Relaxed structures from a DFT study of the ligand transfer O* + Hacac → O-H* + acac*, which hands acac to a top Ti atom (originally bonded to 5 O) on bare rutile TiO2(110)

They can include metastable forms and reference structures, such as a clean host or a free molecule. Learned potentials proposed many of the starting structures, and made any amorphous part.

A slab (C5H20O80Ti36), relaxed in r2SCAN+rVV10 with the first 54 atoms held:
141
Lattice="10.9719 0 0 3.3121 10.4601 0 0 0 27.5" pbc="T T F"
H 0.693 0.504 6
H 3.074 2.247 6
H 5.455 3.991 6
H 7.835 5.734 6
H 10.216 7.477 6
H 12.597 9.221 6
H 6.201 1.511 6.433
O 2.484 1.582 6.391
O 4.865 3.325 6.391
H 8.581 3.255 6.433
H 10.962 4.998 6.433
O 7.245 5.068 6.391
H 2.371 6.741 6.433
O 9.626 6.812 6.391
H 4.751 8.485 6.433
O 12.007 8.555 6.391
H 7.132 10.228 6.433
O 3.415 10.299 6.391
O 6.676 0.872 7.001
O 9.057 2.615 7.001
O 11.438 4.358 7.001
O 2.846 6.102 7.001
O 5.227 7.845 7.001
O 7.608 9.588 7.001
Ti 0 0 8.27
Ti 5.486 0 8.27
O 9.032 0.152 8.27
O 4.321 1.591 8.27
Ti 2.381 1.743 8.27
Ti 7.867 1.743 8.27
O 11.413 1.895 8.27
O 6.701 3.335 8.27
Ti 4.761 3.487 8.27
Ti 10.247 3.487 8.27
O 2.821 3.639 8.27
O 9.082 5.078 8.27
Ti 1.656 5.23 8.27
Ti 7.142 5.23 8.27
O 5.202 5.382 8.27
O 11.463 6.821 8.27
Ti 4.037 6.973 8.27
Ti 9.523 6.973 8.27
O 7.583 7.125 8.27
O 2.871 8.565 8.27
Ti 6.417 8.717 8.27
Ti 11.903 8.717 8.27
O 9.963 8.869 8.27
O 5.252 10.308 8.27
O 6.676 0.872 9.538
O 9.057 2.615 9.538
O 11.438 4.358 9.538
O 2.846 6.102 9.538
O 5.227 7.845 9.538
O 7.608 9.588 9.538
O 2.41 1.738 10.322
O 4.764 3.462 10.313
O 7.158 5.216 10.297
O 9.545 6.962 10.3
O 11.922 8.704 10.297
O 3.346 10.458 10.301
Ti 8.391 6.021 11.45
Ti 13.175 9.528 11.435
O 8.646 0.696 11.539
Ti 1.286 0.818 11.497
Ti 3.625 2.531 11.539
Ti 5.994 4.27 11.451
O 4.81 5.926 11.548
O 7.192 7.665 11.54
Ti 10.783 7.772 11.461
O 3.294 8.001 11.548
O 9.575 9.41 11.54
O 4.745 1.024 11.576
O 11.02 2.441 11.557
O 7.123 2.767 11.551
O 2.429 4.185 11.57
O 9.501 4.514 11.55
O 11.882 6.259 11.554
O 5.676 9.741 11.561
Ti 6.732 0.81 11.668
Ti 9.108 2.556 11.673
Ti 11.49 4.297 11.68
Ti 2.9 6.046 11.678
Ti 5.279 7.786 11.671
Ti 7.664 9.522 11.668
O 7.165 5.224 12.827
O 9.536 6.968 12.837
O 11.919 8.712 12.835
O 3.315 10.441 12.827
O 2.385 1.724 12.879
O 4.799 3.491 12.851
O 6.722 0.838 13.518
O 9.066 2.599 13.524
O 11.437 4.358 13.525
O 2.86 6.11 13.524
O 5.252 7.825 13.521
O 7.643 9.541 13.518
Ti 7.157 5.222 14.613
Ti 9.54 6.965 14.626
Ti 11.92 8.705 14.622
Ti 3.333 10.44 14.613
Ti 4.794 3.472 14.671
Ti 2.374 1.742 14.762
O 4.333 1.611 14.856
O 11.419 1.833 14.911
O 2.868 3.612 14.876
O 5.268 5.356 14.926
O 5.219 10.31 14.924
O 9.072 0.092 14.975
Ti 7.9 1.716 14.984
O 6.709 3.376 14.957
Ti 10.257 3.484 15.006
O 9.076 5.114 14.968
Ti 1.667 5.227 14.99
O 11.448 6.851 14.966
Ti 4.054 6.957 15.005
O 7.636 7.077 14.975
O 2.851 8.586 14.965
Ti 6.44 8.692 14.978
O 10.01 8.816 14.974
Ti 8.815 10.451 14.981
O 6.676 0.88 16.065
O 9.062 2.606 16.078
O 11.472 4.327 16.069
O 2.873 6.071 16.072
O 5.246 7.845 16.074
O 7.602 9.61 16.063
O 2.511 1.819 16.921
H 3.522 3.064 16.91
O 4.462 3.403 17.063
H 5.252 9.777 17.529
H 7.029 3.05 17.573
C 3.051 1.104 17.829
C 5.009 2.561 17.943
C 4.313 1.456 18.367
C 6.345 2.961 18.42
C 5.605 10.399 18.353
H 1.412 0.319 18.88
H 6.277 3.944 18.894
H 6.201 9.793 19.032
H 4.768 0.812 19.104
H 6.748 2.235 19.121

A slab (C5H20O80Ti36), relaxed in r2SCAN+rVV10 with the first 54 atoms held:
141
Lattice="10.9719 0 0 3.3121 10.4601 0 0 0 27.5" pbc="T T F"
H 0.693 0.504 6
H 3.074 2.247 6
H 5.455 3.991 6
H 7.835 5.734 6
H 10.216 7.477 6
H 12.597 9.221 6
H 6.201 1.511 6.433
O 2.484 1.582 6.391
O 4.865 3.325 6.391
H 8.581 3.255 6.433
H 10.962 4.998 6.433
O 7.245 5.068 6.391
H 2.371 6.741 6.433
O 9.626 6.812 6.391
H 4.751 8.485 6.433
O 12.007 8.555 6.391
H 7.132 10.228 6.433
O 3.415 10.299 6.391
O 6.676 0.872 7.001
O 9.057 2.615 7.001
O 11.438 4.358 7.001
O 2.846 6.102 7.001
O 5.227 7.845 7.001
O 7.608 9.588 7.001
Ti 0 0 8.27
Ti 5.486 0 8.27
O 9.032 0.152 8.27
O 4.321 1.591 8.27
Ti 2.381 1.743 8.27
Ti 7.867 1.743 8.27
O 11.413 1.895 8.27
O 6.701 3.335 8.27
Ti 4.761 3.487 8.27
Ti 10.247 3.487 8.27
O 2.821 3.639 8.27
O 9.082 5.078 8.27
Ti 1.656 5.23 8.27
Ti 7.142 5.23 8.27
O 5.202 5.382 8.27
O 11.463 6.821 8.27
Ti 4.037 6.973 8.27
Ti 9.523 6.973 8.27
O 7.583 7.125 8.27
O 2.871 8.565 8.27
Ti 6.417 8.717 8.27
Ti 11.903 8.717 8.27
O 9.963 8.869 8.27
O 5.252 10.308 8.27
O 6.676 0.872 9.538
O 9.057 2.615 9.538
O 11.438 4.358 9.538
O 2.846 6.102 9.538
O 5.227 7.845 9.538
O 7.608 9.588 9.538
O 2.383 1.719 10.313
O 4.777 3.473 10.296
O 7.163 5.22 10.3
O 9.541 6.961 10.296
O 11.937 8.715 10.301
O 3.341 10.456 10.321
Ti 6.011 4.277 11.45
Ti 10.796 7.782 11.435
Ti 1.245 0.786 11.539
Ti 3.615 2.523 11.451
O 7.12 2.771 11.55
O 2.429 4.183 11.549
O 4.811 5.922 11.541
Ti 8.403 6.026 11.46
O 11.885 6.259 11.546
O 7.194 7.668 11.541
O 9.577 9.413 11.539
Ti 13.189 9.533 11.496
O 8.638 0.698 11.557
O 4.742 1.024 11.55
O 11.02 2.443 11.57
O 9.501 4.516 11.553
O 3.295 7.998 11.56
O 5.676 9.741 11.575
Ti 6.728 0.811 11.672
Ti 9.109 2.554 11.68
Ti 11.493 4.3 11.678
Ti 2.9 6.042 11.671
Ti 5.284 7.779 11.669
Ti 7.665 9.525 11.668
O 4.785 3.481 12.827
O 7.155 5.224 12.836
O 9.538 6.969 12.834
O 11.907 8.697 12.826
O 2.419 1.748 12.85
O 3.316 10.442 12.878
O 6.684 0.857 13.524
O 9.055 2.616 13.524
O 11.45 4.368 13.523
O 2.87 6.084 13.521
O 5.261 7.799 13.518
O 7.652 9.555 13.517
Ti 4.776 3.48 14.613
Ti 7.158 5.224 14.626
Ti 9.538 6.963 14.622
Ti 11.925 8.696 14.612
Ti 2.415 1.729 14.671
Ti 10.963 0.004 14.761
O 9.036 0.09 14.908
O 11.459 1.87 14.874
O 2.886 3.613 14.926
O 2.837 8.568 14.925
O 5.263 10.328 14.855
O 4.328 1.633 14.957
Ti 7.875 1.742 15.006
O 6.695 3.372 14.968
Ti 10.258 3.486 14.989
O 9.067 5.108 14.966
Ti 1.674 5.214 15.004
O 5.255 5.335 14.975
O 11.441 6.844 14.964
Ti 4.058 6.951 14.979
O 7.629 7.074 14.973
Ti 6.433 8.71 14.981
O 10.003 8.81 14.974
Ti 8.832 10.433 14.983
O 6.682 0.862 16.079
O 9.092 2.583 16.069
O 11.463 4.329 16.071
O 2.864 6.103 16.074
O 5.22 7.868 16.064
O 7.607 9.598 16.064
O 0.126 0.084 16.918
H 1.141 1.321 16.908
O 2.081 1.659 17.064
H 2.86 8.043 17.529
H 4.651 1.269 17.589
C 3.969 9.829 17.831
C 2.62 0.818 17.95
C 3.957 1.213 18.431
C 3.202 8.67 18.354
C 5.23 10.178 18.375
H 3.899 2.21 18.876
H 13.285 9.056 18.862
H 3.784 8.068 19.047
H 5.677 9.535 19.119
H 4.342 0.501 19.156

A slab (C5H20O80Ti36), relaxed in r2SCAN+rVV10 with the first 54 atoms held:
141
Lattice="10.9719 0 0 3.3121 10.4601 0 0 0 27.5" pbc="T T F"
H 0.693 0.504 6
H 3.074 2.247 6
H 5.455 3.991 6
H 7.835 5.734 6
H 10.216 7.477 6
H 12.597 9.221 6
H 6.201 1.511 6.433
O 2.484 1.582 6.391
O 4.865 3.325 6.391
H 8.581 3.255 6.433
H 10.962 4.998 6.433
O 7.245 5.068 6.391
H 2.371 6.741 6.433
O 9.626 6.812 6.391
H 4.751 8.485 6.433
O 12.007 8.555 6.391
H 7.132 10.228 6.433
O 3.415 10.299 6.391
O 6.676 0.872 7.001
O 9.057 2.615 7.001
O 11.438 4.358 7.001
O 2.846 6.102 7.001
O 5.227 7.845 7.001
O 7.608 9.588 7.001
Ti 0 0 8.27
Ti 5.486 0 8.27
O 9.032 0.152 8.27
O 4.321 1.591 8.27
Ti 2.381 1.743 8.27
Ti 7.867 1.743 8.27
O 11.413 1.895 8.27
O 6.701 3.335 8.27
Ti 4.761 3.487 8.27
Ti 10.247 3.487 8.27
O 2.821 3.639 8.27
O 9.082 5.078 8.27
Ti 1.656 5.23 8.27
Ti 7.142 5.23 8.27
O 5.202 5.382 8.27
O 11.463 6.821 8.27
Ti 4.037 6.973 8.27
Ti 9.523 6.973 8.27
O 7.583 7.125 8.27
O 2.871 8.565 8.27
Ti 6.417 8.717 8.27
Ti 11.903 8.717 8.27
O 9.963 8.869 8.27
O 5.252 10.308 8.27
O 6.676 0.872 9.538
O 9.057 2.615 9.538
O 11.438 4.358 9.538
O 2.846 6.102 9.538
O 5.227 7.845 9.538
O 7.608 9.588 9.538
O 0.046 0 10.307
O 2.397 1.722 10.322
O 4.768 3.46 10.301
O 7.166 5.219 10.295
O 9.543 6.96 10.301
O 11.927 8.704 10.293
Ti 5.998 4.27 11.426
Ti 10.789 7.778 11.45
Ti 13.19 9.536 11.435
O 8.642 0.696 11.537
Ti 1.284 0.814 11.548
Ti 3.603 2.517 11.515
O 7.12 2.766 11.55
O 4.809 5.921 11.535
Ti 8.397 6.024 11.461
O 7.194 7.664 11.543
O 3.298 7.998 11.55
O 9.58 9.41 11.539
O 4.748 1.021 11.572
O 11.02 2.441 11.561
O 2.43 4.187 11.553
O 9.502 4.515 11.552
O 11.884 6.258 11.551
O 5.677 9.736 11.588
Ti 6.728 0.811 11.67
Ti 9.108 2.552 11.665
Ti 11.491 4.298 11.67
Ti 2.9 6.045 11.666
Ti 5.282 7.78 11.675
Ti 7.667 9.521 11.68
O 4.791 3.498 12.824
O 7.155 5.222 12.834
O 9.539 6.967 12.839
O 11.921 8.706 12.825
O 14.269 10.439 12.837
O 2.408 1.746 12.877
O 6.714 0.838 13.526
O 9.062 2.604 13.517
O 11.445 4.359 13.52
O 2.868 6.097 13.523
O 5.255 7.781 13.526
O 7.671 9.535 13.525
Ti 0.016 0.024 14.649
Ti 4.766 3.492 14.608
Ti 7.16 5.213 14.62
Ti 9.546 6.953 14.627
Ti 11.929 8.698 14.606
Ti 2.447 1.674 14.807
O 5.256 10.296 14.786
O 4.359 1.625 14.901
O 11.432 1.836 14.872
O 2.895 3.616 14.899
O 9.066 0.085 14.96
Ti 7.868 1.742 14.983
O 6.7 3.365 14.957
Ti 10.259 3.469 14.977
O 9.075 5.102 14.967
Ti 1.677 5.208 14.98
O 5.261 5.332 14.985
O 11.449 6.836 14.96
Ti 4.05 6.955 14.993
O 7.635 7.066 14.982
O 2.836 8.568 14.99
Ti 6.441 8.686 14.993
O 10.016 8.801 14.994
Ti 8.835 10.424 15.003
O 6.707 0.852 16.081
O 9.085 2.584 16.065
O 11.478 4.302 16.067
O 2.862 6.071 16.078
O 5.215 7.867 16.075
O 7.601 9.6 16.065
O 2.297 1.728 16.842
O 3.614 10.296 17.004
H 3.247 9.398 17.068
H 8.661 0.279 17.658
C 1.648 2.301 17.744
H 2.818 4.078 17.711
C 10.716 0.686 17.893
C 11.342 1.849 18.208
C 2.281 3.466 18.435
C 9.412 0.266 18.456
H 12.785 9.706 18.848
H 10.826 2.491 18.908
H 1.552 4.074 18.964
H 9.084 0.934 19.247
H 3.007 3.075 19.155
